Relaxed structures from a DFT study of an N vacancy near the interface of Si3N4 on Si(111)

They can include metastable forms and reference structures, such as a clean host or a free molecule. Learned potentials proposed many of the starting structures, and made any amorphous part.

A periodic cell (H25N82Si172, charge +1), relaxed in HSE06:
279
Lattice="11.5491 0 0 0 13.3358 0 -0.9832 0.6514 26.3475" pbc="T T T"
Si 7.547 6.441 0.399
Si 11.236 6.68 0.445
Si 1.582 3.357 0.556
Si 3.676 6.898 0.602
Si 5.312 3.591 0.693
Si 1.836 10.18 0.669
Si 5.714 10.174 0.695
Si 3.555 0.18 0.794
Si 11.318 0.223 0.779
Si 9.426 3.343 0.941
Si 9.347 10.21 0.924
Si 7.563 0.176 1.125
Si 1.698 5.665 1.218
Si 11.361 8.998 1.246
Si 7.513 8.809 1.349
Si 5.535 5.743 1.504
Si 3.721 9.077 1.468
Si 1.661 12.364 1.548
Si 5.539 12.383 1.53
Si 3.515 2.379 1.569
Si 7.314 2.47 1.568
Si 9.422 5.625 1.553
Si 11.342 2.337 1.754
Si 9.479 12.386 1.809
Si 1.711 5.677 3.685
Si 11.362 8.998 3.704
Si 3.671 9.04 3.823
Si 7.483 8.957 3.763
Si 3.593 2.381 3.914
Si 7.435 2.409 3.915
Si 5.569 5.733 3.873
Si 9.405 5.691 3.901
Si 1.686 12.377 3.903
Si 5.533 12.395 3.875
Si 11.335 2.354 4.053
Si 9.462 12.368 4.087
Si 1.724 7.894 4.538
Si 3.616 4.611 4.626
Si 9.433 7.93 4.598
Si 7.458 11.221 4.59
Si 3.625 11.255 4.625
Si 5.528 1.277 4.689
Si 7.468 4.61 4.697
Si 11.355 4.609 4.655
Si 5.563 7.937 4.666
Si 11.371 11.188 4.686
Si 1.712 1.244 4.758
Si 9.356 1.281 4.754
Si 1.716 7.898 6.928
Si 5.541 1.275 7.044
Si -0.23 4.594 7.018
Si 3.619 4.59 7.013
Si 7.473 4.602 7.043
Si 5.542 7.94 7.019
Si 9.402 7.924 6.967
Si -0.208 11.252 7.024
Si 3.626 11.26 6.965
Si 7.436 11.255 6.966
Si 1.706 1.26 7.098
Si 9.356 1.264 7.098
Si -0.214 6.814 7.749
Si 1.716 10.13 7.717
Si 9.375 10.155 7.705
Si 1.681 3.501 7.845
Si 5.557 3.498 7.848
Si 3.626 6.798 7.791
Si 7.46 6.826 7.78
Si 5.525 10.165 7.802
Si -0.24 13.496 7.836
Si 3.638 13.458 7.798
Si 9.382 3.482 7.858
Si 7.424 13.466 7.858
Si 1.701 10.164 10.04
Si 9.361 10.161 10.029
Si -0.221 6.806 10.096
Si 7.425 6.816 10.129
Si 3.643 13.451 10.132
Si 1.658 3.508 10.221
Si 5.578 3.496 10.235
Si 9.356 3.462 10.232
Si 3.634 6.774 10.159
Si 5.507 10.171 10.165
Si -0.244 13.535 10.206
Si 7.407 13.461 10.25
Si -0.243 9.063 10.713
Si 3.62 2.348 10.829
Si 9.365 5.726 10.848
Si 3.567 9.009 10.836
Si 7.455 9.049 10.836
Si 9.382 12.35 10.875
Si 1.702 12.379 10.873
Si 1.691 5.744 11.001
Si 7.451 2.327 11.142
Si -0.271 2.428 11.107
Si 5.551 5.71 11.091
Si 5.479 12.346 11.112
Si -0.284 9.069 13.003
Si 3.592 2.348 13.127
Si 9.348 5.795 13.162
Si 3.469 9.034 13.15
Si 7.391 9.073 13.154
Si 9.379 12.331 13.198
Si 1.665 12.437 13.211
Si 1.767 5.801 13.39
Si -0.304 2.561 13.541
Si 5.575 5.726 13.532
Si 5.39 12.307 13.549
Si 7.456 2.284 13.61
Si 9.354 8.032 13.868
Si -0.206 11.242 13.893
Si 1.654 1.352 14.021
Si 5.427 8.084 14
Si 7.443 11.242 14.013
Si 3.623 4.472 14.089
Si 1.519 8.055 14.076
Si -0.264 5.027 14.18
Si 3.378 11.108 14.174
Si 9.525 1.055 14.278
Si 5.296 1.205 14.327
Si 7.611 4.635 14.269
H 7.629 11.05 15.484
N 9.661 8.213 15.591
N 5.381 8.7 15.622
N 0.133 11.214 15.637
N 1.932 1.437 15.732
N 3.485 3.877 15.697
H 7.085 2.068 15.759
N -0.571 5.873 15.79
N 1.025 8.424 15.8
N 2.989 10.444 15.82
H 9.373 9.122 15.939
N 9.828 13.583 15.851
N 8.052 4.785 15.966
N 4.755 1.232 16.063
H 6.145 8.374 16.207
Si 3.314 2.232 16.305
Si -0.438 7.612 16.3
Si 1.316 10.099 16.329
H 1.521 0.756 16.371
H -0.326 3.208 16.615
Si 9.665 5.027 16.578
Si 4.293 9.564 16.626
Si -0.604 12.394 16.659
N 7.148 2.211 16.765
N 10.258 3.42 16.832
Si 7.068 3.914 17.174
Si 8.743 13.372 17.188
Si 3.985 4.375 17.285
N 7.02 13.014 17.293
Si 5.916 1.146 17.365
N 5.599 4.568 17.486
H 3.208 7.623 17.507
H 8.127 7.978 17.503
H 3.497 12.406 17.573
H 1.96 5.416 17.7
N 5.204 10.563 17.691
N 9.645 11.923 17.666
N 0.63 13.039 17.743
N 3.656 8.49 17.789
N 3.225 2.854 17.895
N 10.816 8.167 18.041
N 0.985 10.388 18.04
N 2.893 5.493 18.084
N 9.474 5.856 18.075
Si 6.588 11.509 18.056
H 0.298 0.545 18.202
Si 9.614 2.733 18.236
Si 9.225 7.489 18.326
N 9.382 1.063 18.425
N 7.831 10.378 18.544
N 3.204 12.153 18.51
N 8.128 3.611 18.563
Si 1.542 11.925 18.718
H 9.956 5.424 18.852
N 5.1 1.429 19.017
H 0.087 3.628 19.128
Si 0.06 9.34 19.054
Si 9.226 11.236 19.14
Si 4.424 11.138 19.178
Si 4.396 8.367 19.31
N -0.618 2.968 19.425
N 6.094 8.137 19.421
H 7.3 1.132 19.52
Si 3.734 2.557 19.456
N 5.853 12.054 19.511
Si 7.327 9.271 19.688
Si 3.051 5.538 19.791
Si 8.647 0.694 19.913
H 1.625 1.647 20.009
Si 7.652 4.213 20.044
N 8.462 7.792 19.951
N 10.329 10.191 20.022
N 6.498 5.451 20.229
N 3.638 7.112 20.15
Si 5.541 13.582 20.171
N 4.038 4.144 20.295
N 4.085 9.8 20.269
N 8.563 12.363 20.298
N 1.147 8.967 20.379
N 2.384 2.067 20.538
Si 6.838 7.025 20.465
N 1.525 11.953 20.459
N 9.143 4.645 20.749
N 1.526 5.988 20.683
H 9.105 7.915 20.735
Si 10.153 3.248 20.876
Si 2.156 7.648 20.872
N 9.113 1.889 21.119
N 6.733 3.257 21.165
Si 5.475 4.431 21.22
N 7.247 9.932 21.234
N 4.341 13.006 21.29
Si 1.363 10.469 21.379
N 6.563 0.667 21.554
Si 7.71 11.576 21.7
Si 2.762 12.494 21.658
Si 10.19 10.202 21.81
Si 7.564 2.002 21.943
Si 3.771 9.606 22.037
Si 0.615 5.651 22.073
N -0.48 4.203 22.173
Si 9.575 5.385 22.168
N 6.708 7.315 22.17
Si 2.125 1.96 22.255
N -0.814 6.615 22.284
N 2.701 8.229 22.401
N 2.754 10.906 22.356
N 0.143 10.526 22.518
Si 6.686 8.953 22.573
N 9.099 11.296 22.612
Si 5.486 13.162 22.573
N 9.587 8.851 22.834
N 2.429 13.681 22.817
N 5.301 4.979 22.874
N 5.112 9.473 23.037
N 6.477 11.876 22.97
N 0.622 2.042 23.162
N 3.393 2.694 23.256
N 8.311 5.4 23.256
N 1.587 5.907 23.45
Si 6.646 6.025 23.359
N 7.874 1.919 23.625
Si 10.519 7.649 23.648
Si -0.359 3.337 23.672
Si 1.974 7.578 23.836
Si 8.902 10.086 23.844
Si 3.366 1.093 24.049
Si 4.446 3.879 23.994
Si 5.91 10.638 24.041
N 5.019 13.924 24.034
N 7.3 9.589 24.105
H 1.565 5.249 24.225
N 0.456 8.344 24.172
Si 0.214 10.074 24.188
Si 6.427 1.549 24.556
Si 9.263 2.526 24.584
Si 0.684 1.709 24.912
N 5.662 3.002 24.86
N 10.201 10.334 24.923
Si 8.561 5.634 24.951
H 3.928 7.966 24.976
H 2.109 11.206 25.009
N 6.925 6.354 25.096
N 9.832 6.852 25.085
N 0.544 3.506 25.192
H 6.325 3.686 25.217
N 2.992 7.648 25.205
H 4.918 12.232 25.205
H 3.532 5.642 25.298
N 1.178 10.926 25.283
N 5.011 11.226 25.342
N 2.236 1.037 25.396
N 10.477 1.307 25.389
N 3.914 4.707 25.381
H 10.188 11.248 25.357
N 8.733 3.976 25.54
H 7.729 13.32 25.575
N 7.178 0.791 25.842
H 8.142 11.282 25.844

A periodic cell (H25N82Si172, net moment 1 μB), relaxed in HSE06:
279
Lattice="11.5491 0 0 0 13.3358 0 -0.9832 0.6514 26.3475" pbc="T T T"
Si 7.509 6.448 0.436
Si 11.193 6.675 0.446
Si 1.589 3.351 0.498
Si 3.652 6.899 0.587
Si 5.303 3.593 0.69
Si 1.816 10.176 0.662
Si 5.715 10.187 0.71
Si 3.543 0.173 0.799
Si 11.287 0.242 0.785
Si 9.422 3.355 0.919
Si 9.338 10.215 0.927
Si 7.541 0.181 1.124
Si 1.673 5.66 1.19
Si 11.345 8.992 1.242
Si 7.503 8.815 1.369
Si 5.499 5.745 1.519
Si 3.71 9.081 1.455
Si 1.636 12.367 1.54
Si 5.522 12.389 1.549
Si 3.505 2.378 1.558
Si 7.311 2.479 1.556
Si 9.393 5.624 1.569
Si 11.344 2.359 1.736
Si 9.458 12.393 1.809
Si 1.698 5.678 3.669
Si 11.351 9.003 3.703
Si 3.663 9.044 3.814
Si 7.474 8.965 3.776
Si 3.581 2.385 3.905
Si 7.427 2.417 3.906
Si 5.55 5.736 3.881
Si 9.392 5.695 3.911
Si 1.672 12.381 3.895
Si 5.523 12.402 3.888
Si 11.328 2.368 4.039
Si 9.45 12.376 4.087
Si 1.716 7.896 4.53
Si 3.598 4.614 4.628
Si 9.425 7.935 4.605
Si 7.449 11.229 4.601
Si 3.612 11.259 4.622
Si 5.52 1.287 4.687
Si 9.35 1.292 4.747
Si 7.455 4.614 4.702
Si 11.347 4.617 4.658
Si 5.551 7.943 4.67
Si 11.359 11.194 4.686
Si 1.7 1.25 4.751
Si 1.711 7.902 6.923
Si 5.536 1.284 7.043
Si -0.235 4.599 7.021
Si 3.609 4.593 7.015
Si 7.465 4.606 7.047
Si 5.534 7.946 7.023
Si 9.398 7.929 6.973
Si -0.215 11.258 7.024
Si 3.619 11.266 6.962
Si 7.431 11.263 6.973
Si 1.699 1.265 7.093
Si 9.353 1.272 7.094
Si 1.711 10.135 7.715
Si 9.37 10.162 7.71
Si -0.218 6.819 7.754
Si 3.619 6.802 7.795
Si 7.453 6.831 7.784
Si 5.518 10.173 7.804
Si -0.245 13.502 7.838
Si 3.633 13.465 7.797
Si 1.675 3.504 7.851
Si 5.55 3.504 7.854
Si 9.377 3.488 7.862
Si 7.421 13.476 7.861
Si 1.703 10.171 10.037
Si 9.361 10.168 10.033
Si -0.221 6.811 10.101
Si 7.423 6.821 10.133
Si 3.643 13.459 10.133
Si 1.657 3.512 10.227
Si 5.577 3.501 10.242
Si 9.355 3.467 10.237
Si 3.633 6.778 10.163
Si 5.506 10.179 10.165
Si -0.244 13.542 10.209
Si 7.408 13.471 10.255
Si -0.24 9.071 10.71
Si 3.62 2.354 10.839
Si 3.568 9.015 10.837
Si 7.453 9.055 10.837
Si 9.364 5.73 10.856
Si 1.704 12.386 10.876
Si 9.382 12.357 10.88
Si 1.69 5.748 11.009
Si -0.27 2.433 11.117
Si 5.55 5.715 11.1
Si 5.479 12.354 11.115
Si 7.452 2.335 11.156
Si -0.274 9.078 12.997
Si 3.6 2.353 13.139
Si 9.348 5.798 13.172
Si 3.478 9.041 13.15
Si 7.396 9.079 13.154
Si 9.385 12.341 13.203
Si 1.673 12.443 13.215
Si 1.769 5.804 13.399
Si 5.577 5.73 13.542
Si 7.463 2.293 13.628
Si -0.298 2.567 13.551
Si 5.396 12.315 13.553
Si 9.365 8.039 13.855
Si -0.199 11.249 13.895
Si 1.662 1.358 14.031
Si 5.433 8.088 14.003
Si 7.449 11.248 14.014
Si 3.625 4.476 14.107
Si 1.529 8.062 14.073
Si -0.264 5.034 14.193
Si 3.388 11.112 14.18
Si 9.532 1.062 14.291
Si 5.303 1.211 14.343
Si 7.614 4.646 14.296
H 7.635 11.053 15.484
N 9.683 8.229 15.571
N 5.387 8.696 15.624
N 0.145 11.221 15.635
N 1.945 1.438 15.739
N 3.492 3.88 15.712
H 7.064 2.12 15.775
N -0.567 5.881 15.797
N 1.04 8.432 15.791
N 3.003 10.445 15.821
H 9.391 9.135 15.921
N 9.839 13.584 15.854
N 8.049 4.812 15.99
N 4.764 1.236 16.073
H 6.138 8.347 16.215
Si 3.323 2.236 16.321
Si -0.424 7.623 16.293
Si 1.33 10.105 16.328
H 1.526 0.764 16.381
H -0.326 3.235 16.639
Si 9.667 5.039 16.598
Si 4.307 9.563 16.638
Si -0.591 12.398 16.665
N 7.14 2.246 16.782
N 10.246 3.425 16.817
Si 7.069 3.943 17.215
Si 8.758 13.378 17.198
Si 3.986 4.384 17.306
N 7.032 13.032 17.282
Si 5.928 1.163 17.381
H 8.136 7.969 17.448
N 5.597 4.601 17.497
H 3.232 7.622 17.526
H 3.518 12.412 17.582
H 1.95 5.399 17.717
N 5.218 10.572 17.687
N 9.659 11.927 17.669
N 0.645 13.048 17.739
N 3.684 8.488 17.803
N 3.236 2.853 17.91
N 10.827 8.186 18.015
N 0.999 10.397 18.032
Si 6.598 11.528 18.045
N 2.885 5.494 18.092
N 9.486 5.876 18.092
H 0.307 0.549 18.206
Si 9.625 2.747 18.248
Si 9.229 7.518 18.297
N 9.391 1.07 18.424
N 7.834 10.399 18.532
N 3.219 12.152 18.515
N 8.143 3.626 18.586
Si 1.556 11.932 18.719
H 9.975 5.451 18.87
N 5.117 1.436 19.028
Si 0.075 9.345 19.043
H 0.115 3.609 19.097
Si 9.233 11.239 19.143
Si 4.444 11.14 19.185
Si 4.427 8.35 19.331
N -0.614 2.976 19.394
N 6.121 8.106 19.436
H 7.334 1.129 19.538
Si 3.738 2.554 19.479
N 5.869 12.069 19.496
Si 7.306 9.291 19.671
Si 3.041 5.543 19.805
Si 8.688 0.705 19.933
N 8.49 7.894 19.896
H 1.603 1.723 19.983
N 10.345 10.187 20.01
Si 7.722 4.18 20.105
N 3.644 7.11 20.156
Si 5.573 13.588 20.179
N 4.054 4.148 20.292
N 6.572 5.442 20.266
N 4.111 9.799 20.274
N 8.591 12.365 20.311
N 1.156 8.975 20.368
N 2.393 2.027 20.546
Si 6.929 7.022 20.514
N 1.527 11.959 20.455
N 1.512 6.019 20.668
H 9.141 8.032 20.667
Si 10.295 3.26 20.928
N 9.216 4.573 20.852
Si 2.155 7.645 20.869
N 9.167 1.891 21.129
N 6.744 3.244 21.191
Si 5.495 4.437 21.223
N 7.211 9.952 21.224
N 4.375 12.987 21.29
Si 1.366 10.474 21.373
N 6.594 0.665 21.563
Si 2.781 12.498 21.647
Si 7.733 11.574 21.709
Si 10.21 10.153 21.794
Si 9.129 5.843 21.943
Si 7.611 2.003 21.952
N 0.002 3.927 21.983
Si 0.605 5.532 22.04
Si 3.763 9.619 22.041
N 6.566 7.356 22.187
Si 2.067 1.936 22.267
N 2.747 10.915 22.345
N 10.692 6.386 22.407
N 2.705 8.239 22.395
N 0.15 10.484 22.519
Si 6.623 8.984 22.559
N 9.117 11.224 22.603
Si 5.51 13.168 22.58
N 9.614 8.764 22.792
N 2.459 13.664 22.814
N 5.226 4.991 22.87
N 6.523 11.899 22.999
N 5.084 9.541 23.066
N 0.572 1.849 23.214
N 3.331 2.693 23.275
N 8.141 5.446 23.26
N 1.622 5.881 23.398
Si 6.522 6.074 23.399
N 7.891 1.937 23.64
Si -0.281 3.3 23.566
Si 10.534 7.556 23.656
Si 1.983 7.535 23.807
Si 8.908 9.992 23.809
N 5.022 0.609 24.024
Si 3.357 1.089 24.049
Si 4.394 3.881 23.984
N 7.294 9.57 24.089
Si 5.936 10.666 24.062
H 1.576 5.24 24.186
N 0.458 8.284 24.163
Si 0.206 10.011 24.183
Si 6.428 1.576 24.55
Si 9.29 2.587 24.552
N 5.642 3.022 24.839
Si 0.656 1.666 24.931
Si 8.493 5.654 24.915
N 10.186 10.244 24.915
H 3.916 7.975 24.976
H 2.049 11.244 24.98
N 0.57 3.475 25.147
N 6.847 6.377 25.147
N 9.769 6.864 25.102
H 6.296 3.723 25.178
N 2.986 7.632 25.194
H 4.975 12.267 25.24
H 3.508 5.645 25.307
N 1.15 10.89 25.276
H 10.156 11.17 25.321
N 2.231 1 25.41
N 10.444 1.339 25.411
N 3.891 4.709 25.388
N 5.059 11.26 25.375
N 8.728 4.009 25.521
H 7.725 13.348 25.574
N 7.14 0.792 25.844
H 8.146 11.277 25.846

A periodic cell (H25N82Si172, charge -1), relaxed in HSE06:
279
Lattice="11.5491 0 0 0 13.3358 0 -0.9832 0.6514 26.3475" pbc="T T T"
Si 7.435 6.557 0.435
Si 11.179 6.744 0.464
Si 1.6 3.415 0.576
Si 3.644 6.926 0.604
Si 1.863 10.175 0.643
Si 0.111 0.112 0.69
Si 3.708 0.231 0.748
Si 5.319 3.62 0.67
Si 5.76 10.254 0.72
Si 9.419 3.43 0.823
Si 9.374 10.249 0.903
Si 7.671 0.232 1.052
Si 1.664 5.714 1.237
Si 11.371 9.032 1.254
Si 7.528 8.874 1.386
Si 3.762 9.104 1.442
Si 7.348 2.516 1.528
Si 5.484 5.765 1.529
Si 11.343 2.31 1.578
Si 3.537 2.413 1.557
Si 9.368 5.675 1.551
Si 1.89 12.332 1.613
Si 5.653 12.453 1.565
Si 9.626 12.449 1.68
Si 1.706 5.716 3.682
Si 11.382 9.033 3.708
Si 7.5 8.992 3.784
Si 3.689 9.065 3.809
Si 11.319 2.331 3.915
Si 3.627 2.395 3.894
Si 7.458 2.435 3.882
Si 9.394 5.722 3.892
Si 5.56 5.751 3.885
Si 1.78 12.372 3.94
Si 5.595 12.427 3.895
Si 9.514 12.402 3.985
Si 1.739 7.922 4.546
Si 3.608 4.626 4.623
Si 11.349 4.593 4.589
Si 9.452 7.955 4.601
Si 7.521 11.258 4.584
Si 1.719 1.273 4.703
Si 5.559 1.31 4.694
Si 9.371 1.292 4.722
Si 7.469 4.628 4.693
Si 5.574 7.959 4.666
Si -0.143 11.227 4.663
Si 3.702 11.263 4.659
Si 1.729 7.921 6.931
Si 5.563 1.299 7.044
Si -0.227 4.59 6.971
Si 3.622 4.605 7.009
Si 7.479 4.616 7.039
Si 9.418 7.941 6.967
Si 5.553 7.96 7.021
Si -0.19 11.278 7.005
Si 3.666 11.272 6.986
Si 7.476 11.282 6.962
Si 1.711 1.284 7.055
Si 9.37 1.277 7.072
Si -0.202 6.812 7.732
Si 1.734 10.155 7.712
Si 9.403 10.172 7.706
Si 1.683 3.514 7.835
Si 9.39 3.492 7.847
Si 3.637 6.813 7.795
Si 7.471 6.841 7.779
Si 5.565 10.184 7.81
Si -0.226 13.519 7.822
Si 3.648 13.487 7.781
Si 5.563 3.518 7.857
Si 7.444 13.489 7.862
Si 1.711 10.182 10.034
Si 9.377 10.174 10.027
Si -0.216 6.807 10.087
Si 7.431 6.827 10.132
Si 3.649 13.475 10.12
Si 1.66 3.52 10.216
Si 5.584 3.511 10.245
Si 9.361 3.472 10.228
Si 3.641 6.785 10.164
Si 5.528 10.187 10.169
Si -0.235 13.553 10.193
Si 7.419 13.483 10.254
Si -0.23 9.069 10.704
Si 3.623 2.365 10.842
Si 3.578 9.025 10.831
Si 7.47 9.06 10.839
Si 9.368 5.732 10.861
Si 1.71 12.398 10.867
Si 9.394 12.365 10.868
Si 1.696 5.753 11.01
Si -0.266 2.44 11.111
Si 5.557 5.724 11.108
Si 5.485 12.367 11.108
Si 7.457 2.346 11.163
Si -0.281 9.079 12.994
Si 3.593 2.361 13.145
Si 3.468 9.044 13.145
Si 9.338 5.802 13.181
Si 7.395 9.084 13.154
Si 9.381 12.347 13.188
Si 1.666 12.454 13.204
Si 1.761 5.805 13.405
Si -0.308 2.57 13.547
Si 5.39 12.325 13.548
Si 7.454 2.304 13.645
Si 5.572 5.735 13.556
Si 9.358 8.046 13.866
Si -0.205 11.255 13.883
Si 1.652 1.363 14.033
Si 5.427 8.097 14
Si 7.444 11.257 14.003
Si 3.618 4.479 14.124
Si 1.516 8.064 14.078
Si -0.275 5.034 14.198
Si 3.375 11.121 14.165
Si 9.516 1.065 14.283
Si 7.607 4.658 14.331
Si 5.29 1.215 14.356
H 7.635 11.07 15.472
N 9.663 8.226 15.581
N 5.38 8.72 15.615
N 0.136 11.227 15.622
N 1.929 1.438 15.742
N 3.486 3.876 15.726
H 7.02 2.157 15.808
N -0.579 5.874 15.805
N 1.015 8.433 15.794
N 2.979 10.453 15.801
N 9.807 13.563 15.832
H 9.354 9.119 15.95
N 8.036 4.827 16.029
N 4.746 1.234 16.083
H 6.138 8.394 16.209
Si 3.304 2.234 16.337
Si -0.447 7.614 16.306
Si 1.31 10.109 16.323
H 1.494 0.774 16.384
H -0.348 3.199 16.611
Si 9.668 5.021 16.618
Si 4.277 9.573 16.617
Si -0.615 12.392 16.653
N 7.105 2.259 16.817
N 10.222 3.393 16.777
Si 8.724 13.345 17.177
Si 7.057 3.954 17.262
Si 3.968 4.378 17.329
N 6.995 13.019 17.293
Si 5.899 1.162 17.404
N 5.578 4.611 17.523
H 3.16 7.64 17.489
H 8.168 7.89 17.513
N 9.63 11.893 17.636
H 3.466 12.415 17.587
H 1.916 5.35 17.72
N 5.175 10.574 17.682
N 0.603 13.051 17.743
N 3.623 8.5 17.765
N 3.205 2.848 17.926
N 10.823 8.151 18.033
N 0.97 10.398 18.026
N 2.848 5.487 18.089
N 9.552 5.824 18.14
Si 6.553 11.524 18.069
H 0.25 0.547 18.209
Si 9.608 2.715 18.22
N 9.37 1.038 18.381
Si 9.249 7.449 18.386
N 7.803 10.382 18.514
N 3.17 12.149 18.519
N 8.169 3.638 18.607
Si 1.507 11.939 18.734
H 10.102 5.403 18.88
N 5.062 1.424 19.033
H 0.161 3.475 19.041
Si 0.07 9.323 19.034
Si 9.215 11.212 19.117
Si 4.386 11.122 19.173
N -0.617 2.902 19.33
N 6.085 8.123 19.321
Si 4.383 8.358 19.281
H 7.337 1.148 19.496
Si 3.682 2.547 19.513
N 5.793 12.059 19.514
Si 7.293 9.268 19.648
Si 3.014 5.543 19.805
Si 8.674 0.682 19.898
N 8.435 7.807 19.97
N 10.327 10.154 19.976
H 1.631 1.607 20.062
Si 7.808 4.203 20.145
N 3.64 7.108 20.117
Si 5.472 13.575 20.184
N 4.038 4.152 20.281
N 6.623 5.441 20.272
N 4.083 9.78 20.257
N 8.574 12.34 20.276
Si 6.788 7.045 20.437
N 1.152 8.953 20.355
N 1.472 11.965 20.47
N 2.376 2.012 20.624
N 1.527 6.023 20.713
H 9.026 7.917 20.802
Si 10.425 3.151 20.921
N 9.308 4.497 20.95
Si 2.16 7.629 20.877
N 9.183 1.828 21.103
N 6.737 3.24 21.109
Si 5.503 4.435 21.184
N 7.165 9.965 21.177
Si 1.343 10.451 21.345
N 4.278 13.062 21.365
N 6.588 0.631 21.484
Si 7.736 11.562 21.682
Si 2.701 12.496 21.735
N 0.373 3.723 21.75
Si 10.212 10.088 21.752
Si 7.579 1.99 21.853
Si 3.746 9.598 22.037
Si 0.691 5.385 22.1
N 6.395 7.428 22.067
Si 1.694 2.583 22.208
N 2.708 10.865 22.309
N 2.739 8.194 22.395
Si 6.563 9.025 22.508
N 0.137 10.443 22.497
Si 9.376 4.99 22.574
N -0.82 6.071 22.626
N 9.115 11.144 22.557
Si 5.534 13.185 22.558
N 9.639 8.673 22.703
N 5.2 5.027 22.821
N 6.544 11.916 22.98
N 5.06 9.606 23.066
N 2.353 13.377 23.145
N 3.217 2.816 23.188
N 8.053 5.8 23.226
N 0.593 1.776 23.298
Si 6.401 6.212 23.331
N 1.749 5.781 23.423
N 7.769 2.153 23.521
Si 10.518 7.457 23.626
Si 2.008 7.466 23.796
Si 8.92 9.893 23.751
N 5.078 0.765 23.884
Si 3.431 1.205 23.914
Si 4.304 3.981 23.956
N 7.29 9.552 24.03
Si 9.053 3.239 24.136
N 0.461 8.203 24.102
Si 5.961 10.693 24.057
H 1.41 5.236 24.235
Si 0.207 9.933 24.151
Si 1.144 13.892 24.384
Si 6.407 1.722 24.487
Si -0.378 2.47 24.592
N 5.532 3.103 24.85
Si 8.302 5.975 24.923
N 10.187 10.167 24.869
H 3.911 7.969 24.995
H 2.116 11.034 24.955
N 6.66 6.625 25.085
N 9.662 7.053 25.129
H 6.161 3.827 25.191
N 2.964 7.678 25.208
N 1.148 10.889 25.221
H 5.003 12.313 25.238
N 0.382 3.772 25.301
H 3.387 5.679 25.349
H 10.139 11.103 25.25
N -0.312 0.817 25.364
N 2.551 0.936 25.374
N 8.489 4.318 25.431
N 3.861 4.787 25.39
N 5.109 11.31 25.378
H 7.909 13.637 25.453
N 7.124 0.87 25.734
H 8.174 11.244 25.81
